Relaxed structures: Fm-3m Pt(111) on Fd-3m YNi2(110)

11 cells of Pt(111) on 2 of YNi2(110), with [2-31] along [001]; the film is strained by +1.5% and −4.8% in the plane and +2.2% along its normal. The learned potential PET-MAD placed the film on the substrate, for up to three pairs of terminations. DFT then relaxed up to 6 Å on each side of the interface, with the rest of the substrate held and the rest of the film rigid, and the same atoms of each slab alone.

The interface (Ni40Pt66Y20), relaxed in r2SCAN+rVV10:
126
Lattice="0 7.101 0 -10.0423 0 0 0 0 38.4" pbc="T T F"
Ni -7.525 2.671 6.575
Ni -2.504 2.671 6.575
Y -10.037 3.332 7.251
Y -5.016 3.332 7.251
Y -7.525 5.503 7.307
Y -2.504 5.503 7.307
Ni -8.791 0.883 7.74
Ni -6.273 0.885 7.74
Ni -3.77 0.883 7.74
Ni -1.252 0.885 7.74
Ni -5.02 6.11 8.677
Ni 0.001 6.11 8.677
Ni -7.532 2.714 8.844
Ni -2.51 2.714 8.844
Y -10.04 1.809 10.042
Y -5.019 1.809 10.042
Ni -8.79 4.45 9.961
Ni -6.276 4.448 9.961
Ni -3.769 4.45 9.961
Ni -1.254 4.448 9.961
Y -7.53 7.068 10.031
Y -2.508 7.068 10.031
Ni -5.02 6.202 11.25
Ni 0.001 6.202 11.25
Ni -7.531 2.682 11.292
Ni -2.51 2.682 11.292
Ni -8.787 0.888 12.508
Ni -6.276 0.888 12.508
Ni -3.766 0.888 12.508
Ni -1.255 0.888 12.508
Y -5.021 3.55 12.508
Y 0 3.55 12.508
Y -7.532 5.326 12.508
Y -2.511 5.326 12.508
Ni -7.528 2.674 13.715
Ni -2.506 2.674 13.727
Ni -5.013 6.192 13.751
Ni -0.006 6.204 13.766
Y -5.022 1.802 15.028
Ni -8.778 4.435 14.997
Ni -3.761 4.432 15.046
Ni -1.255 4.435 15.016
Y -10.034 1.791 15.055
Ni -6.259 4.438 15.052
Y -7.548 7.028 15.072
Y -2.49 7.078 15.053
Ni -7.522 2.685 16.117
Ni -2.505 2.642 16.156
Ni -4.995 6.227 16.195
Ni -10.025 6.207 16.253
Ni -6.249 0.939 17.361
Ni -8.751 0.886 17.486
Ni -1.209 0.854 17.54
Ni -3.763 0.85 17.567
Y -9.97 3.558 17.68
Y -2.59 5.459 17.737
Y -4.942 3.282 17.88
Y -7.295 5.565 17.956
Ni -7.541 2.691 18.41
Ni -2.326 2.655 18.448
Pt -9.961 6.22 18.846
Pt -5.342 0.602 19.735
Pt -2.584 0.07 19.963
Pt -4.428 5.166 19.972
Pt -8.115 1.042 20.1
Pt -0.615 1.822 20.103
Pt -8.917 3.945 20.231
Pt -1.612 4.461 20.157
Pt -3.628 2.551 20.433
Pt -6.281 3.179 20.427
Pt -7.035 5.797 20.574
Pt -1.032 0.289 22.367
Pt -2.843 5.487 22.407
Pt -3.747 0.948 22.541
Pt -6.488 1.528 22.55
Pt -9.246 2.263 22.476
Pt -1.903 2.881 22.536
Pt -0.123 4.854 22.479
Pt -5.5 6.117 22.649
Pt -8.429 6.825 22.555
Pt -4.686 3.555 22.657
Pt -7.434 4.218 22.691
Pt -9.556 0.73 24.808
Pt -2.202 1.365 24.84
Pt -7.715 2.641 24.85
Pt -0.39 3.305 24.823
Pt -3.104 3.946 24.835
Pt -1.306 5.891 24.772
Pt -3.995 6.514 24.833
Pt -6.795 0.068 24.863
Pt -4.946 1.986 24.876
Pt -5.866 4.59 24.913
Pt -8.646 5.259 24.858
Pt -5.264 0.496 27.126
Pt -8.003 1.142 27.126
Pt -0.699 1.787 27.126
Pt -3.438 2.433 27.126
Pt -6.177 3.078 27.126
Pt -8.916 3.724 27.126
Pt -1.612 4.369 27.126
Pt -4.351 5.015 27.126
Pt -7.09 5.661 27.126
Pt -9.829 6.306 27.126
Pt -2.525 6.952 27.126
Pt -1.011 0.279 29.426
Pt -3.749 0.924 29.426
Pt -6.488 1.57 29.426
Pt -9.227 2.215 29.426
Pt -1.924 2.861 29.426
Pt -4.662 3.506 29.426
Pt -7.401 4.152 29.426
Pt -0.098 4.798 29.426
Pt -2.836 5.443 29.426
Pt -5.575 6.088 29.426
Pt -8.314 6.734 29.426
Pt -6.805 0.065 31.769
Pt -9.544 0.711 31.769
Pt -2.24 1.356 31.769
Pt -4.979 2.002 31.769
Pt -7.718 2.647 31.769
Pt -0.414 3.293 31.769
Pt -3.153 3.939 31.769
Pt -5.892 4.584 31.769
Pt -8.631 5.23 31.769
Pt -1.327 5.875 31.769
Pt -4.066 6.521 31.769

The strained slab of Fm-3m Pt(111) alone (Pt66), relaxed in r2SCAN+rVV10:
66
Lattice="0 7.101 0 -10.0423 0 0 0 0 25.6" pbc="T T F"
Pt -5.202 0.524 7.089
Pt -7.94 1.169 7.089
Pt -0.637 1.815 7.089
Pt -3.376 2.46 7.089
Pt -6.115 3.106 7.089
Pt -8.853 3.751 7.089
Pt -1.55 4.397 7.089
Pt -4.289 5.043 7.089
Pt -7.027 5.688 7.089
Pt -9.766 6.334 7.089
Pt -2.463 6.979 7.089
Pt -0.976 0.303 9.399
Pt -3.715 0.949 9.399
Pt -6.453 1.595 9.399
Pt -9.192 2.24 9.399
Pt -1.889 2.886 9.399
Pt -4.628 3.531 9.399
Pt -7.366 4.177 9.399
Pt -0.063 4.822 9.399
Pt -2.802 5.468 9.399
Pt -5.54 6.113 9.399
Pt -8.279 6.759 9.399
Pt -6.776 0.081 11.672
Pt -9.515 0.726 11.672
Pt -2.211 1.372 11.672
Pt -4.95 2.017 11.672
Pt -7.689 2.663 11.672
Pt -0.385 3.308 11.672
Pt -3.124 3.954 11.672
Pt -5.863 4.599 11.672
Pt -8.602 5.245 11.672
Pt -1.298 5.891 11.672
Pt -4.037 6.536 11.672
Pt -5.268 0.489 13.945
Pt -8.007 1.135 13.945
Pt -0.704 1.781 13.945
Pt -3.443 2.426 13.945
Pt -6.181 3.072 13.945
Pt -8.92 3.717 13.945
Pt -1.617 4.363 13.945
Pt -4.356 5.008 13.945
Pt -7.094 5.654 13.945
Pt -9.833 6.299 13.945
Pt -2.53 6.945 13.945
Pt -1.015 0.272 16.246
Pt -3.754 0.917 16.246
Pt -6.493 1.563 16.246
Pt -9.232 2.208 16.246
Pt -1.928 2.854 16.246
Pt -4.667 3.5 16.246
Pt -7.406 4.145 16.246
Pt -0.102 4.791 16.246
Pt -2.841 5.436 16.246
Pt -5.58 6.082 16.246
Pt -8.319 6.727 16.246
Pt -6.81 0.059 18.588
Pt -9.548 0.704 18.588
Pt -2.245 1.35 18.588
Pt -4.984 1.995 18.588
Pt -7.722 2.641 18.588
Pt -0.419 3.286 18.588
Pt -3.158 3.932 18.588
Pt -5.896 4.577 18.588
Pt -8.635 5.223 18.588
Pt -1.332 5.868 18.588
Pt -4.071 6.514 18.588

The interface (Ni40Pt66Y20), relaxed in r2SCAN+rVV10:
126
Lattice="0 7.101 0 -10.0423 0 0 0 0 38.4" pbc="T T F"
Y -10.034 1.999 6.852
Y -5.013 1.999 6.852
Y -7.525 6.879 6.858
Y -2.504 6.879 6.858
Ni -8.791 4.44 7.264
Ni -6.279 4.433 7.266
Ni -3.77 4.44 7.264
Ni -1.258 4.433 7.266
Ni -7.532 2.558 8.143
Ni -2.511 2.558 8.143
Ni -5.022 6.317 8.144
Ni 0 6.317 8.144
Ni -8.79 0.886 9.387
Ni -6.277 0.89 9.386
Ni -3.769 0.886 9.387
Ni -1.256 0.89 9.386
Y -10.039 3.53 9.529
Y -5.018 3.53 9.529
Y -7.529 5.344 9.53
Y -2.507 5.344 9.53
Ni -7.53 2.635 10.71
Ni -2.509 2.635 10.71
Ni -5.021 6.241 10.713
Ni 0.001 6.241 10.713
Y -7.532 0 11.962
Y -2.511 0 11.962
Y -5.021 1.775 11.962
Y 0 1.775 11.962
Ni -8.787 4.438 11.962
Ni -6.276 4.438 11.962
Ni -3.766 4.438 11.962
Ni -1.255 4.438 11.962
Ni -7.529 2.671 13.18
Ni -2.512 2.65 13.165
Ni -10.038 6.222 13.184
Ni -5.03 6.215 13.185
Ni -3.77 0.881 14.447
Ni -1.251 0.884 14.446
Ni -8.783 0.895 14.455
Ni -6.276 0.899 14.466
Y -10.022 3.532 14.489
Y -5.034 3.498 14.539
Y -2.528 5.365 14.496
Y -7.528 5.409 14.575
Ni -7.523 2.614 15.636
Ni -2.518 2.603 15.586
Ni -10.039 6.258 15.638
Ni -5.027 6.285 15.65
Ni -1.256 4.404 16.757
Ni -6.265 4.466 16.831
Ni -3.756 4.427 16.869
Ni -8.82 4.427 16.984
Y -9.95 1.832 17.207
Y -2.577 6.997 17.291
Y -4.97 1.927 17.429
Y -7.611 6.867 17.533
Ni -2.334 2.743 17.9
Ni -7.407 2.772 17.961
Ni -5.072 6.137 17.997
Ni -0.245 6.063 17.982
Pt -0.261 3.705 19.38
Pt -1.214 1.061 19.616
Pt -3.941 0.429 19.839
Pt -7.596 4.345 19.845
Pt -2.1 5.549 19.834
Pt -8.538 1.708 19.859
Pt -5.833 2.376 20
Pt -6.592 6.886 20.046
Pt -3.046 3.005 20.115
Pt -4.827 4.898 20.06
Pt -9.361 6.269 20.139
Pt -2.329 0.07 22.199
Pt -1.399 2.63 22.175
Pt -8.766 3.295 22.17
Pt -9.675 0.705 22.266
Pt -6.973 1.325 22.326
Pt -4.221 1.962 22.297
Pt -6.029 3.926 22.33
Pt -3.242 4.563 22.318
Pt -0.56 5.18 22.264
Pt -7.842 5.845 22.331
Pt -5.067 6.501 22.352
Pt -2.646 1.574 24.534
Pt -9.968 2.219 24.504
Pt -8.15 0.276 24.608
Pt -5.393 0.932 24.592
Pt -7.243 2.863 24.566
Pt -4.479 3.51 24.593
Pt -1.737 4.146 24.57
Pt -9.069 4.79 24.563
Pt -6.317 5.444 24.603
Pt -3.549 6.095 24.583
Pt -0.837 6.739 24.57
Pt -3.894 0.495 26.852
Pt -1.156 1.141 26.852
Pt -8.459 1.786 26.852
Pt -5.72 2.432 26.852
Pt -2.982 3.077 26.852
Pt -0.243 3.723 26.852
Pt -7.546 4.368 26.852
Pt -4.807 5.014 26.852
Pt -2.069 5.659 26.852
Pt -9.372 6.305 26.852
Pt -6.633 6.95 26.852
Pt -2.38 0.067 29.152
Pt -9.683 0.713 29.152
Pt -6.944 1.358 29.152
Pt -4.206 2.004 29.152
Pt -1.467 2.649 29.152
Pt -8.77 3.295 29.152
Pt -6.032 3.94 29.152
Pt -3.293 4.586 29.152
Pt -0.554 5.231 29.152
Pt -7.857 5.877 29.152
Pt -5.119 6.522 29.152
Pt -8.174 0.28 31.495
Pt -5.435 0.926 31.495
Pt -2.697 1.571 31.495
Pt -10 2.217 31.495
Pt -7.261 2.863 31.495
Pt -4.523 3.508 31.495
Pt -1.784 4.154 31.495
Pt -9.087 4.799 31.495
Pt -6.348 5.445 31.495
Pt -3.61 6.09 31.495
Pt -0.871 6.736 31.495

The interface (Ni40Pt66Y20), relaxed in r2SCAN+rVV10:
126
Lattice="0 7.101 0 -10.0423 0 0 0 0 38.4" pbc="T T F"
Ni -7.527 2.611 6.696
Ni -2.506 2.611 6.696
Ni -10.039 6.273 6.695
Ni -5.018 6.273 6.695
Y -10.038 3.391 7.325
Y -5.017 3.391 7.325
Y -7.527 5.486 7.324
Y -2.505 5.486 7.324
Ni -6.277 0.889 7.85
Ni -1.256 0.889 7.85
Ni -8.787 0.889 7.851
Ni -3.766 0.889 7.851
Ni -7.532 2.728 8.981
Ni -2.511 2.728 8.981
Ni -5.021 6.15 8.98
Ni 0 6.15 8.98
Y -10.041 1.818 10.165
Y -5.02 1.818 10.165
Ni -8.788 4.44 10.153
Ni -6.279 4.438 10.154
Ni -3.767 4.44 10.153
Ni -1.258 4.438 10.154
Y -7.529 7.058 10.164
Y -2.508 7.058 10.164
Ni -7.532 2.669 11.442
Ni -2.511 2.669 11.442
Ni -5.021 6.208 11.441
Ni 0 6.208 11.441
Ni -8.787 0.888 12.67
Ni -6.276 0.888 12.67
Ni -3.766 0.888 12.67
Ni -1.255 0.888 12.67
Y -5.021 3.55 12.67
Y 0 3.55 12.67
Y -7.532 5.326 12.67
Y -2.511 5.326 12.67
Ni -7.533 2.696 13.912
Ni -2.513 2.676 13.936
Ni -5.016 6.199 13.931
Ni 0.001 6.182 13.912
Y -0.016 1.778 15.15
Y -4.999 1.822 15.194
Ni -8.791 4.438 15.221
Ni -6.284 4.438 15.214
Ni -3.765 4.438 15.204
Ni -1.246 4.437 15.201
Y -7.502 7.079 15.157
Y -2.538 7.083 15.177
Ni -7.532 2.641 16.339
Ni -0.003 6.24 16.342
Ni -2.501 2.636 16.428
Ni -5.026 6.246 16.41
Ni -1.235 0.818 17.619
Ni -8.783 0.881 17.635
Ni -6.305 0.944 17.563
Ni -3.772 0.905 17.73
Y -9.977 3.328 17.823
Y -2.495 5.42 17.796
Y -5.052 3.457 17.884
Y -7.612 5.51 17.861
Pt -2.318 2.666 19.024
Pt -5.213 6.254 18.982
Pt -7.388 1.196 19.83
Pt -0.067 0.838 19.87
Pt -2.643 0.084 19.976
Pt -4.757 1.741 20.055
Pt -0.988 5.022 20.094
Pt -6.447 4.003 20.202
Pt -9.032 3.282 20.297
Pt -3.685 4.542 20.305
Pt -8.449 5.892 20.332
Pt -5.896 0.974 22.334
Pt -3.11 1.669 22.296
Pt -0.451 2.256 22.32
Pt -1.285 6.807 22.34
Pt -8.602 0.438 22.425
Pt -4.031 6.217 22.359
Pt -4.942 3.548 22.487
Pt -2.206 4.217 22.493
Pt -6.745 5.567 22.456
Pt -7.605 2.965 22.554
Pt -9.531 4.829 22.557
Pt -7.05 0.002 24.716
Pt -4.317 0.624 24.663
Pt -1.595 1.269 24.658
Pt -8.899 1.918 24.735
Pt -3.406 3.192 24.741
Pt -0.687 3.824 24.742
Pt -5.213 5.163 24.718
Pt -2.485 5.806 24.737
Pt -9.813 6.444 24.721
Pt -6.119 2.56 24.771
Pt -7.963 4.511 24.792
Pt -2.803 0.207 27.009
Pt -0.064 0.853 27.009
Pt -7.367 1.498 27.009
Pt -4.628 2.144 27.009
Pt -1.89 2.789 27.009
Pt -9.193 3.435 27.009
Pt -6.454 4.08 27.009
Pt -3.716 4.726 27.009
Pt -0.977 5.372 27.009
Pt -8.28 6.017 27.009
Pt -5.542 6.663 27.009
Pt -8.592 0.425 29.31
Pt -5.853 1.07 29.31
Pt -3.114 1.716 29.31
Pt -0.375 2.361 29.31
Pt -7.679 3.007 29.31
Pt -4.94 3.653 29.31
Pt -2.201 4.298 29.31
Pt -9.505 4.944 29.31
Pt -6.766 5.589 29.31
Pt -4.027 6.235 29.31
Pt -1.288 6.88 29.31
Pt -4.344 0.638 31.652
Pt -1.605 1.284 31.652
Pt -8.908 1.929 31.652
Pt -6.17 2.575 31.652
Pt -3.431 3.22 31.652
Pt -0.692 3.866 31.652
Pt -7.995 4.511 31.652
Pt -5.257 5.157 31.652
Pt -2.518 5.803 31.652
Pt -9.821 6.448 31.652
Pt -7.082 7.094 31.652
